Relaxed structures from a DFT study of Ru substituting for Al at the asymmetric 35.4° grain boundary (1 -4 1)/(-11 -4 5) (Σ27) in CsCl-type RuAl

They can include metastable forms and reference structures, such as a clean host or a free molecule. Learned potentials proposed many of the starting structures, and made any amorphous part.

A form of the boundary (Al123Ru139), relaxed in r2SCAN:
262
Lattice="9.8936 0 -0.0021 -4.4971 11.4477 0.0015 -3.3348 3.4141 31.3862" pbc="T T T"
Al 0 0 0
Ru 4.947 0 0
Ru -1.366 7.627 0.016
Al 3.583 7.641 0.015
Al -0.884 2.742 0.683
Ru 4.066 2.752 0.694
Al 0.884 6.581 0.715
Ru 5.84 6.576 0.709
Ru -2.261 10.39 0.717
Al 2.699 10.386 0.697
Ru 1.365 1.686 1.405
Al 6.32 1.678 1.377
Al -1.798 5.531 1.42
Ru 3.148 5.519 1.409
Al -0.027 9.327 1.417
Ru 4.939 9.327 1.421
Al 3.588 0.619 2.117
Ru 8.566 0.611 2.112
Ru 0.466 4.458 2.1
Al 5.418 4.464 2.088
Al -2.719 8.284 2.134
Ru 2.224 8.268 2.133
Al 2.715 3.366 2.774
Ru 7.682 3.388 2.784
Al 4.484 7.243 2.833
Al -3.59 11.022 2.823
Ru 1.356 10.981 2.815
Ru -0.46 7.235 2.859
Al 0.014 2.306 3.462
Ru 4.971 2.308 3.464
Al 1.751 6.173 3.545
Al 3.581 9.953 3.514
Ru 6.744 6.199 3.553
Ru -1.371 9.956 3.555
Al 7.187 1.235 4.109
Al -0.9 5.133 4.179
Ru 4.037 5.12 4.175
Ru 2.183 1.262 4.311
Al 0.836 8.919 4.297
Ru 5.796 8.953 4.281
Al 6.31 4.054 4.756
Al 0.005 11.638 4.817
Ru 1.36 3.968 4.857
Al -1.871 7.907 4.99
Ru 3.051 7.885 4.952
Ru 4.894 11.684 5.02
Al 3.655 2.979 5.431
Ru -1.429 2.89 5.558
Al -2.724 10.599 5.633
Al 5.314 6.868 5.651
Ru 2.263 10.712 5.742
Ru 0.33 6.82 5.782
Al 2.655 5.746 6.203
Ru 5.92 1.901 6.288
Al 4.349 9.495 6.348
Ru -2.35 5.738 6.413
Ru -0.492 9.669 6.482
Ru 0.77 1.826 6.62
Al -0.008 4.513 6.696
Ru 5.106 4.608 6.848
Ru 3.277 0.945 6.94
Al 1.763 8.596 7.062
Ru 8.277 0.98 7.206
Ru -3.398 8.573 7.219
Ru 2.438 3.535 7.519
Ru 7.245 3.587 7.762
Ru 3.844 7.344 7.791
Al -1.295 7.665 7.782
Ru 0.919 11.304 7.834
Ru -4.053 10.977 7.924
Ru 4.667 2.527 8.411
Ru -0.713 5.533 8.681
Ru 3.296 10.207 8.747
Al 0.337 3.289 8.94
Al 4.096 5.167 8.871
Ru 6.5 6.123 8.866
Ru 1.997 1.391 9.037
Al -1.27 10.457 9.026
Al 6.813 1.368 9.216
Ru 0.488 8.377 9.234
Al 5.137 8.428 9.471
Al 1.575 6.054 9.691
Ru -0.781 1.438 10.012
Al -2.109 3.873 10.136
Ru 2.706 3.744 10.17
Ru -2.478 8.674 10.322
Ru 1.044 10.921 10.388
Al 4.151 1.574 10.523
Al -3.849 10.889 10.47
Al 2.467 8.711 10.687
Ru 3.821 6.536 10.821
Al -1.189 6.57 10.877
Al 5.051 4.317 11.222
Ru 0.162 4.357 11.176
Ru 6.41 2.166 11.434
Al 1.412 2.062 11.497
Ru -1.663 11.327 11.556
Al 3.264 11.384 11.583
Al -0.285 9.185 11.718
Ru 4.659 9.225 11.756
Ru 1.066 7.039 11.991
Al 6.031 7.065 11.96
Ru -2.588 4.87 12.315
Al 2.409 4.915 12.394
Al -1.2 2.629 12.511
Ru 3.703 2.669 12.656
Ru -4.401 11.866 12.763
Al 0.57 11.88 12.811
Al -3.007 9.681 12.93
Ru 1.937 9.722 12.974
Ru -1.665 7.547 13.153
Al 3.281 7.538 13.211
Al -0.308 5.38 13.473
Ru 4.656 5.388 13.487
Ru 1.026 3.162 13.744
Al 5.973 3.181 13.764
Al -2.142 12.362 13.926
Ru 2.824 12.42 13.94
Ru -0.778 10.189 14.13
Al 4.149 10.203 14.17
Al 0.579 8.025 14.346
Ru 5.527 8.031 14.359
Al -3.002 5.879 14.666
Ru 1.923 5.872 14.675
Ru -1.657 3.667 14.865
Al 3.283 3.707 14.935
Al -4.83 12.896 15.11
Ru 0.113 12.915 15.126
Ru -3.483 10.69 15.308
Al 1.474 10.705 15.314
Al -2.131 8.506 15.548
Ru 2.814 8.512 15.576
Ru -0.759 6.351 15.81
Al 4.186 6.357 15.838
Al 0.581 4.158 16.072
Ru 5.538 4.174 16.077
Ru 1.942 1.948 16.26
Al 6.886 1.967 16.275
Al -1.228 11.157 16.451
Ru 3.712 11.197 16.52
Ru 0.132 8.991 16.71
Al 5.057 8.985 16.719
Ru -3.472 6.832 17.026
Al 1.476 6.838 17.039
Al -2.094 4.66 17.215
Ru 2.833 4.674 17.255
Ru -0.769 2.444 17.445
Al 4.197 2.501 17.459
Al -3.918 11.682 17.621
Ru 1.029 11.701 17.641
Ru -2.601 9.475 17.898
Al 2.363 9.483 17.912
Al -1.226 7.325 18.174
Ru 3.721 7.317 18.232
Ru 0.118 5.142 18.411
Al 5.062 5.182 18.455
Al 1.485 2.983 18.574
Ru 6.456 2.997 18.623
Ru -1.647 12.194 18.729
Al 3.255 12.234 18.874
Al -0.354 9.949 18.991
Ru 4.643 9.993 19.071
Al -3.976 7.799 19.425
Ru 0.989 7.824 19.394
Ru -2.604 5.638 19.629
Al 2.34 5.678 19.667
Al -1.209 3.479 19.802
Ru 3.718 3.536 19.83
Al 0.643 12.801 19.888
Ru -4.355 12.697 19.951
Al -2.996 10.546 20.163
Ru 1.893 10.507 20.209
Al 3.244 8.293 20.508
Ru -1.766 8.327 20.564
Al -0.412 6.152 20.698
Al 5.905 3.975 20.915
Al -2.096 13.289 20.862
Ru 1.011 3.942 20.998
Ru 4.533 6.189 21.063
Al 4.164 10.991 21.249
Ru -0.65 11.12 21.216
Ru 2.836 13.425 21.374
Al 0.48 8.809 21.695
Al -3.082 6.435 21.914
Ru 1.567 6.486 22.151
Al -4.758 13.495 22.17
Ru 0.058 13.472 22.348
Al 3.325 4.406 22.359
Al 1.718 11.574 22.445
Ru -4.445 8.74 22.519
Al -2.041 9.697 22.514
Ru -1.241 4.656 22.638
Ru 2.768 9.33 22.704
Ru -2.612 12.336 22.975
Ru 6.108 3.886 23.461
Ru 1.136 3.559 23.551
Al 3.35 7.198 23.603
Ru -1.789 7.519 23.594
Ru -5.19 11.276 23.624
Ru -0.383 11.328 23.866
Ru 5.453 6.29 24.167
Ru -6.222 13.883 24.18
Al 0.292 6.267 24.323
Ru -1.222 13.918 24.446
Ru -3.051 10.255 24.537
Al 2.063 10.35 24.69
Ru 1.286 13.037 24.765
Ru 2.547 5.195 24.903
Al -2.294 5.368 25.037
Ru 4.405 9.125 24.973
Ru -3.865 12.962 25.097
Al -0.6 9.117 25.182
Ru -0.208 4.151 25.643
Ru 1.725 8.043 25.604
Al -3.259 7.995 25.734
Al 4.779 4.264 25.752
Ru 3.484 11.973 25.828
Al -1.6 11.885 25.954
Ru -2.839 3.18 26.365
Ru -0.996 6.978 26.433
Al 3.926 6.956 26.395
Ru 0.695 10.895 26.528
Al 2.05 3.225 26.568
Al -4.255 10.809 26.63
Ru -3.741 5.91 27.104
Al 1.219 5.944 27.088
Ru -0.127 13.601 27.074
Ru -1.982 9.743 27.211
Al 2.955 9.73 27.206
Al -5.132 13.629 27.276
Ru 3.427 4.907 27.83
Ru -4.689 8.664 27.832
Al 0.304 8.69 27.84
Al -1.525 4.91 27.871
Ru -2.916 12.555 27.921
Al 2.041 12.557 27.923
Ru 2.515 7.629 28.526
Al 5.645 3.842 28.563
Ru 0.699 3.882 28.57
Al -2.429 7.62 28.552
Ru -5.627 11.475 28.601
Al -0.66 11.497 28.612
Ru -0.169 6.596 29.252
Al 4.774 6.579 29.251
Al -3.363 10.399 29.298
Ru 1.589 10.405 29.286
Al -1.533 14.244 29.268
Ru -6.511 14.252 29.273
Ru -2.884 5.536 29.964
Al 2.082 5.536 29.969
Ru -1.093 9.344 29.976
Al 3.853 9.333 29.965
Al -4.265 13.185 30.009
Ru 0.69 13.177 29.981
Al -0.644 4.477 30.688
Ru 4.316 4.473 30.669
Ru -3.785 8.287 30.676
Al 1.171 8.282 30.67
Ru -2.011 12.111 30.692
Al 2.939 12.121 30.702
Al -1.528 7.222 31.37
Ru 3.421 7.236 31.369

A form of the boundary (Al125Ru141), relaxed in r2SCAN:
266
Lattice="9.8936 0 0.0033 -4.4971 11.4477 0.011 -4.4794 2.4803 31.7017" pbc="T T T"
Al 0 0 0
Ru 4.947 0 0
Ru 6.753 3.813 0.006
Al 3.591 7.646 0.01
Al -0.902 2.733 0.705
Ru 4.054 2.753 0.712
Al 0.901 6.574 0.706
Ru 5.848 6.573 0.695
Ru -2.256 10.394 0.709
Al 2.697 10.393 0.704
Ru 1.354 1.694 1.419
Al 6.308 1.691 1.409
Al -1.793 5.506 1.407
Ru 3.163 5.504 1.393
Al 0.003 9.343 1.396
Ru 4.941 9.341 1.417
Al 3.596 0.635 2.116
Ru 8.543 0.626 2.144
Ru 0.454 4.425 2.09
Al 5.413 4.432 2.107
Al -2.711 8.275 2.109
Ru 2.246 8.278 2.117
Al 2.71 3.388 2.81
Ru 7.662 3.367 2.844
Ru -0.44 7.228 2.787
Al 4.51 7.216 2.794
Al -3.608 11.05 2.839
Ru 1.357 11.036 2.832
Al -0.014 2.287 3.531
Ru 4.95 2.298 3.54
Al 1.804 6.105 3.463
Ru 6.757 6.142 3.492
Ru -1.351 9.969 3.501
Al 3.579 9.997 3.557
Al -0.885 5.089 4.154
Ru 4.067 5.082 4.2
Al 0.888 8.979 4.23
Ru 5.827 8.966 4.223
Ru 2.248 1.28 4.251
Al 7.189 1.284 4.267
Ru 1.305 3.97 4.899
Al 6.281 3.959 4.895
Ru 3.109 7.844 4.851
Al -1.852 7.877 4.865
Al -0.016 11.635 4.922
Ru -5.011 11.667 5.091
Ru 0.438 6.831 5.507
Al 5.43 6.857 5.51
Al 3.592 2.959 5.578
Al -2.689 10.694 5.554
Ru 2.23 10.706 5.747
Ru -1.384 2.951 5.764
Ru -2.271 5.666 6.217
Al 2.629 5.653 6.173
Al 4.317 9.465 6.307
Al 0.861 1.839 6.378
Ru -0.579 9.544 6.375
Ru 5.763 1.848 6.557
Al 0.06 4.804 6.902
Al 1.801 8.547 6.895
Ru 4.974 4.687 6.962
Ru -3.242 8.809 7.083
Ru 3.248 0.867 7.186
Ru 8.187 1.082 7.464
Ru 4.024 7.262 7.543
Al -0.962 7.388 7.457
Ru 2.239 3.435 7.68
Ru 7.114 3.572 7.835
Al 0.816 10.841 7.813
Ru -4.239 10.938 7.902
Al -3.423 6.673 8.123
Ru 1.444 6.606 8.281
Ru -0.219 3.039 8.699
Ru 4.722 2.939 8.83
Al 3.436 5.199 8.907
Al -1.769 10.14 8.923
Ru -1.313 5.427 8.968
Ru 3.179 10.029 8.967
Ru 1.531 1.11 9.078
Ru 6.33 1.062 9.123
Ru -0.205 8.187 9.639
Al 4.581 7.828 9.785
Ru 5.747 5.345 9.865
Ru -1.228 1.122 10.114
Ru 2.185 3.336 10.246
Al 0.867 5.456 10.213
Al 7.262 3.357 10.266
Al 3.721 1.181 10.356
Ru 0.571 10.481 10.409
Ru -2.928 8.188 10.474
Al -4.428 10.391 10.498
Al 1.962 8.269 10.789
Ru 3.152 6.077 11.13
Al -1.804 6.063 11.245
Ru -0.449 3.782 11.307
Al 4.474 3.85 11.387
Ru 5.889 1.686 11.548
Ru -2.181 10.944 11.528
Al 0.936 1.644 11.613
Al 2.766 10.941 11.627
Ru 4.116 8.789 11.933
Al -0.897 8.787 12.038
Al 5.471 6.59 12.176
Ru 0.459 6.639 12.273
Ru 6.747 4.349 12.512
Al 1.797 4.392 12.568
Al -1.763 2.156 12.722
Ru 3.185 2.18 12.702
Ru -4.922 11.431 12.837
Al -0.002 11.438 12.882
Al -3.522 9.271 13.026
Ru 1.395 9.304 13.087
Ru -2.246 7.093 13.42
Al 2.708 7.116 13.421
Ru 4.067 4.923 13.646
Al -0.884 4.894 13.658
Ru 0.457 2.692 13.893
Al 5.388 2.719 13.944
Al -2.684 11.936 14.03
Ru 2.25 11.961 14.047
Ru -1.344 9.788 14.302
Al 3.612 9.782 14.304
Ru 4.979 7.606 14.513
Al 0.023 7.606 14.569
Al -3.596 5.391 14.84
Ru 1.358 5.397 14.83
Al 2.725 3.21 15.038
Ru -2.232 3.192 15.054
Al -5.387 12.439 15.252
Ru -0.451 12.453 15.275
Ru -4.02 10.258 15.431
Al 0.919 10.264 15.457
Al -2.692 8.065 15.742
Ru 2.268 8.088 15.727
Ru -1.34 5.875 15.974
Al 3.619 5.897 15.958
Al 0.009 3.698 16.244
Ru 4.948 3.704 16.269
Ru 1.379 1.51 16.426
Al 6.315 1.523 16.448
Ru 3.16 10.77 16.646
Al -1.798 10.752 16.662
Ru -0.43 8.566 16.87
Al 4.524 8.571 16.861
Al 0.905 6.357 17.132
Ru -4.052 6.357 17.187
Al -2.684 4.18 17.396
Ru 2.272 4.174 17.399
Ru -1.322 2.002 17.654
Al 3.612 2.026 17.67
Al -4.46 11.244 17.757
Ru 0.47 11.271 17.807
Al 1.812 9.069 18.042
Ru -3.14 9.04 18.055
Al -1.781 6.846 18.279
Ru 3.174 6.87 18.28
Ru -0.467 4.658 18.614
Al 4.45 4.691 18.675
Al 0.929 2.524 18.819
Ru 5.849 2.532 18.864
Ru -2.258 11.783 18.999
Al 2.691 11.806 18.978
Al -0.87 9.57 19.132
Ru -5.819 9.613 19.189
Ru 0.469 7.324 19.427
Al -4.543 7.372 19.524
Al 1.825 5.176 19.662
Ru -3.188 5.173 19.767
Al -1.838 3.022 20.074
Al -0.008 12.318 20.087
Ru 3.109 3.019 20.173
Ru -4.961 12.276 20.153
Al -3.546 10.112 20.314
Ru 1.376 10.18 20.394
Al 2.732 7.9 20.455
Ru -2.224 7.885 20.57
Al -1.034 5.693 20.911
Al 5.356 3.571 21.202
Ru 3.856 5.775 21.226
Ru 0.357 3.481 21.291
Al -2.794 12.782 21.344
Al -6.334 10.605 21.435
Al 0.061 8.506 21.487
Ru -1.257 10.627 21.454
Ru 2.156 12.841 21.586
Ru -4.82 8.617 21.835
Al -3.653 6.134 21.916
Ru 1.132 5.775 22.062
Ru -5.403 12.9 22.578
Ru -0.604 12.852 22.623
Ru -2.251 3.934 22.734
Ru 2.24 8.536 22.732
Al 2.697 3.823 22.777
Al -2.508 8.764 22.793
Ru -3.794 11.023 22.87
Ru 1.147 10.924 23.001
Ru -0.517 7.357 23.42
Al 4.351 7.289 23.577
Ru 5.167 3.024 23.798
Al 0.112 3.122 23.887
Ru -6.186 10.39 23.866
Ru -1.311 10.528 24.02
Al 1.89 6.575 24.243
Ru -3.097 6.7 24.158
Ru -7.26 12.88 24.237
Ru -2.321 13.096 24.515
Ru 4.17 5.154 24.618
Ru -4.047 9.276 24.739
Al -0.874 5.415 24.805
Al 0.867 9.158 24.799
Ru -4.835 12.115 25.143
Ru 1.507 4.418 25.325
Al 0.067 12.124 25.323
Al -3.389 4.498 25.394
Al -1.702 8.309 25.528
Ru 3.198 8.297 25.483
Ru 2.311 11.011 25.936
Ru -1.302 3.257 25.954
Al 3.616 3.268 26.146
Al -2.664 11.003 26.122
Al -4.502 7.105 26.191
Ru 0.49 7.131 26.194
Ru 5.939 2.295 26.61
Al 0.944 2.327 26.778
Ru -2.181 6.118 26.85
Al 2.78 6.086 26.836
Al -5.353 10.004 26.805
Ru -0.378 9.993 26.802
Al -6.262 12.679 27.434
Ru -1.32 12.683 27.449
Ru -4.899 4.997 27.477
Al 0.039 4.983 27.47
Ru -3.139 8.881 27.5
Al 1.812 8.874 27.547
Al -2.651 3.965 28.144
Ru 2.279 3.993 28.2
Ru -5.829 7.821 28.209
Al -0.876 7.857 28.238
Ru -4.023 11.664 28.161
Al 0.942 11.675 28.169
Ru -0.429 2.926 28.869
Al 4.536 2.913 28.861
Al -3.582 6.746 28.906
Ru 1.368 6.734 28.914
Ru -6.735 10.595 28.856
Al -1.782 10.575 28.89
Ru -1.318 5.685 29.583
Al 3.639 5.688 29.591
Al -4.486 9.531 29.593
Ru 0.474 9.537 29.611
Ru -7.616 13.337 29.556
Al -2.669 13.328 29.584
Ru -4.013 4.621 30.284
Al 0.925 4.619 30.304
Ru -2.236 8.459 30.307
Al 2.721 8.456 30.293
Al -5.38 12.272 30.291
Ru -0.427 12.268 30.282
Al -1.769 3.569 30.997
Ru 3.184 3.568 30.992
Ru -4.92 7.39 31.005
Al 0.026 7.389 30.994
Ru -3.127 11.21 30.988
Al 1.83 11.229 30.996
Al -2.663 6.317 31.69
Ru -5.825 10.149 31.694

A form of the boundary (Al125Ru141), relaxed in r2SCAN:
266
Lattice="9.8936 0 -0.0032 -4.4971 11.4477 0.004 -5.1925 2.4942 31.7968" pbc="T T T"
Al 0 0 0
Ru 4.947 0 0
Al 1.798 3.809 0.009
Ru 6.742 3.801 0.017
Al -0.898 2.742 0.71
Ru 4.045 2.749 0.723
Al 0.914 6.565 0.68
Ru 5.849 6.575 0.695
Ru -2.253 10.395 0.692
Al 2.695 10.393 0.709
Ru 1.349 1.694 1.422
Al 6.289 1.688 1.427
Al -1.793 5.501 1.387
Ru 3.155 5.507 1.405
Al 0.008 9.35 1.398
Ru 4.943 9.339 1.411
Al 3.591 0.638 2.123
Ru 8.541 0.631 2.142
Ru 0.441 4.434 2.11
Al 5.392 4.435 2.113
Al -2.694 8.278 2.091
Ru 2.257 8.273 2.103
Ru -0.416 7.209 2.748
Al 2.687 3.396 2.828
Ru 7.65 3.373 2.842
Al 4.531 7.204 2.777
Al -3.607 11.047 2.831
Ru 1.349 11.036 2.853
Al -0.025 2.305 3.538
Al 1.803 6.095 3.476
Ru 6.765 6.129 3.458
Ru -1.356 9.984 3.508
Ru 4.927 2.317 3.564
Al 3.571 10.006 3.551
Al 7.164 1.28 4.249
Al -0.912 5.083 4.208
Ru 4.043 5.071 4.228
Ru -4.035 8.963 4.222
Al 0.902 8.962 4.201
Ru 2.217 1.291 4.269
Al -1.758 7.807 4.759
Ru 3.159 7.837 4.807
Al 6.272 3.995 4.894
Al -0.043 11.698 4.944
Ru 1.283 3.973 4.955
Ru -5.043 11.684 5.077
Ru 0.468 6.82 5.513
Al 5.446 6.798 5.456
Al 3.562 2.957 5.642
Al -2.708 10.765 5.62
Ru -1.431 2.911 5.772
Ru 2.183 10.762 5.871
Al 4.351 9.52 6.227
Ru -2.32 5.673 6.3
Al 2.622 5.683 6.252
Ru -0.53 9.623 6.318
Al 0.846 1.828 6.411
Ru 5.777 1.858 6.534
Al 2.002 8.449 6.795
Ru -3.099 8.635 6.802
Ru 4.975 4.669 7.016
Al 0.044 4.796 6.956
Ru 3.347 0.89 7.368
Al -0.899 7.372 7.426
Ru 8.08 0.938 7.459
Ru 4.206 7.25 7.545
Ru 2.167 3.421 7.748
Ru 7.117 3.537 7.841
Ru 1.405 6.736 8.385
Ru 0.465 9.506 8.406
Ru -4.391 9.91 8.385
Al -3.248 7.061 8.58
Ru 4.703 2.815 8.78
Ru 1.341 11.983 8.795
Ru 0.951 0.72 8.902
Al -0.32 2.919 8.947
Al 3.329 5.217 8.916
Ru -1.452 5.314 8.948
Ru 2.908 9.946 9.15
Al -2.025 10.055 9.231
Ru -0.849 7.844 9.846
Ru 5.519 5.451 9.879
Al 4.176 7.77 9.887
Ru -1.778 1.136 10.087
Al 3.231 1.168 10.176
Ru 1.958 3.366 10.233
Al 0.604 5.494 10.249
Al 6.916 3.387 10.3
Ru 0.153 10.468 10.632
Al 1.516 8.221 10.802
Ru -3.442 8.341 10.788
Al -4.863 10.509 10.754
Al -2.198 6.042 11.248
Ru 2.821 6.045 11.172
Ru 5.495 1.597 11.345
Ru -0.751 3.802 11.358
Al 4.202 3.836 11.353
Al 0.543 1.632 11.472
Ru -2.531 10.974 11.682
Al 2.412 10.958 11.727
Ru 3.685 8.781 12.041
Al -1.28 8.797 12.138
Al 5.093 6.584 12.249
Ru 0.092 6.613 12.335
Ru 6.388 4.345 12.54
Al 1.449 4.386 12.608
Al -2.183 2.157 12.692
Ru 2.803 2.179 12.657
Ru -5.293 11.49 12.961
Al -0.356 11.486 12.997
Ru 1.006 9.301 13.148
Al -3.931 9.293 13.176
Ru -2.617 7.084 13.478
Al 2.342 7.082 13.475
Al -1.246 4.876 13.691
Ru 3.723 4.883 13.679
Ru 0.084 2.666 13.901
Al 5.026 2.656 13.881
Al -3.032 11.96 14.091
Ru 1.897 11.956 14.094
Ru -1.716 9.798 14.4
Al 3.242 9.783 14.386
Al -0.35 7.599 14.618
Ru 4.6 7.591 14.583
Al -3.956 5.379 14.881
Ru 0.99 5.381 14.877
Al 2.35 3.183 15.037
Ru -2.605 3.181 15.069
Al -5.768 12.457 15.338
Ru -0.813 12.458 15.326
Ru -4.394 10.29 15.537
Al 0.56 10.275 15.533
Al -3.064 8.075 15.799
Ru 1.893 8.079 15.778
Ru -1.699 5.87 16.019
Al 3.258 5.874 15.999
Al -0.366 3.674 16.265
Ru 4.588 3.659 16.261
Ru 1.007 1.491 16.472
Al 5.962 1.491 16.46
Ru 2.799 10.768 16.729
Al -2.156 10.766 16.761
Ru -0.796 8.568 16.92
Al 4.15 8.57 16.916
Al 0.543 6.35 17.18
Ru -4.406 6.358 17.214
Al -3.048 4.166 17.411
Ru 1.909 4.151 17.398
Ru -1.703 1.993 17.704
Al 3.226 1.989 17.707
Al -4.832 11.293 17.917
Ru 0.109 11.283 17.897
Ru -3.529 9.066 18.119
Al 1.44 9.073 18.107
Al -2.148 6.867 18.323
Ru 2.811 6.865 18.32
Ru -0.812 4.648 18.649
Al 4.125 4.656 18.622
Al 0.55 2.463 18.8
Ru 5.486 2.459 18.837
Ru -2.61 11.77 19.141
Al 2.377 11.792 19.106
Al -1.255 9.563 19.19
Ru -6.194 9.604 19.258
Ru 0.102 7.336 19.463
Al -4.9 7.365 19.549
Al 1.473 5.152 19.659
Ru -3.491 5.168 19.756
Al -2.218 2.991 20.071
Ru 2.724 2.975 20.116
Al -0.349 12.317 20.326
Al -4.008 10.113 20.445
Ru 0.945 10.147 20.439
Al 2.392 7.907 20.55
Ru -5.301 12.352 20.453
Ru -2.628 7.904 20.626
Al 5.057 3.44 21.044
Ru 3.636 5.608 21.01
Al -1.322 5.728 20.996
Ru 0.041 3.481 21.166
Al -0.41 8.455 21.549
Al -6.722 10.562 21.498
Ru -1.764 10.583 21.565
Al -3.037 12.781 21.622
Ru 1.972 12.813 21.71
Al -3.982 6.179 21.911
Ru -5.325 8.498 21.919
Ru 1.043 6.105 21.951
Al 2.219 3.894 22.566
Ru -2.714 4.003 22.648
Ru 1.646 8.635 22.85
Al -3.135 8.732 22.882
Al 0.514 11.03 22.851
Ru -0.757 13.229 22.895
Ru -1.147 1.966 23.003
Ru -4.509 11.134 23.018
Al 3.442 6.888 23.218
Ru 4.584 4.039 23.413
Ru -0.271 4.443 23.392
Ru -1.211 7.213 23.412
Ru -6.924 10.412 23.957
Ru -1.973 10.528 24.05
Ru -4.012 6.699 24.253
Ru -7.887 13.011 24.339
Al 1.092 6.577 24.372
Ru -3.153 13.059 24.43
Al 0.15 9.153 24.842
Ru -4.781 9.28 24.782
Ru 3.293 5.314 24.996
Al -1.808 5.5 25.003
Ru -5.583 12.091 25.264
Al -0.652 12.121 25.386
Ru 0.724 4.326 25.48
Al -2.428 8.266 25.546
Ru 2.514 8.276 25.498
Al -4.157 4.429 25.57
Ru -1.989 3.187 25.926
Ru 1.625 11.038 26.025
Al 2.902 3.184 26.177
Al -3.368 10.992 26.156
Ru -0.274 7.129 26.285
Al -5.253 7.151 26.342
Ru 5.237 2.265 26.721
Ru -1.089 9.976 26.843
Al 0.236 2.25 26.854
Al -6.078 9.953 26.904
Ru -2.965 6.112 26.991
Al 1.951 6.142 27.038
Al -6.97 12.669 27.549
Ru -2.023 12.658 27.529
Al -0.708 4.987 27.596
Ru 4.228 4.986 27.575
Ru -3.849 8.878 27.57
Al 1.106 8.865 27.589
Al -3.377 3.943 28.247
Ru -4.733 11.632 28.234
Ru 1.55 3.965 28.29
Ru -6.571 7.82 28.34
Al -1.609 7.854 28.322
Al 0.218 11.644 28.26
Ru -1.155 2.913 28.945
Al 3.801 2.902 28.967
Al -4.337 6.745 29.021
Ru 0.609 6.74 29.05
Ru -7.456 10.576 28.955
Al -2.493 10.553 28.97
Ru -2.063 5.676 29.695
Al 2.888 5.671 29.707
Al -5.199 9.514 29.685
Ru -0.248 9.515 29.687
Ru -8.347 13.318 29.656
Al -3.397 13.311 29.675
Ru -4.749 4.61 30.387
Al 0.186 4.599 30.4
Ru -2.962 8.442 30.393
Al 1.986 8.448 30.411
Al -6.095 12.261 30.371
Ru -1.156 12.255 30.375
Al -2.501 3.556 31.089
Ru 2.446 3.554 31.106
Ru -5.655 7.374 31.103
Al -0.72 7.384 31.118
Ru -3.851 11.2 31.075
Al 1.092 11.207 31.088
Ru -6.548 10.148 31.78
Al -1.604 10.14 31.789
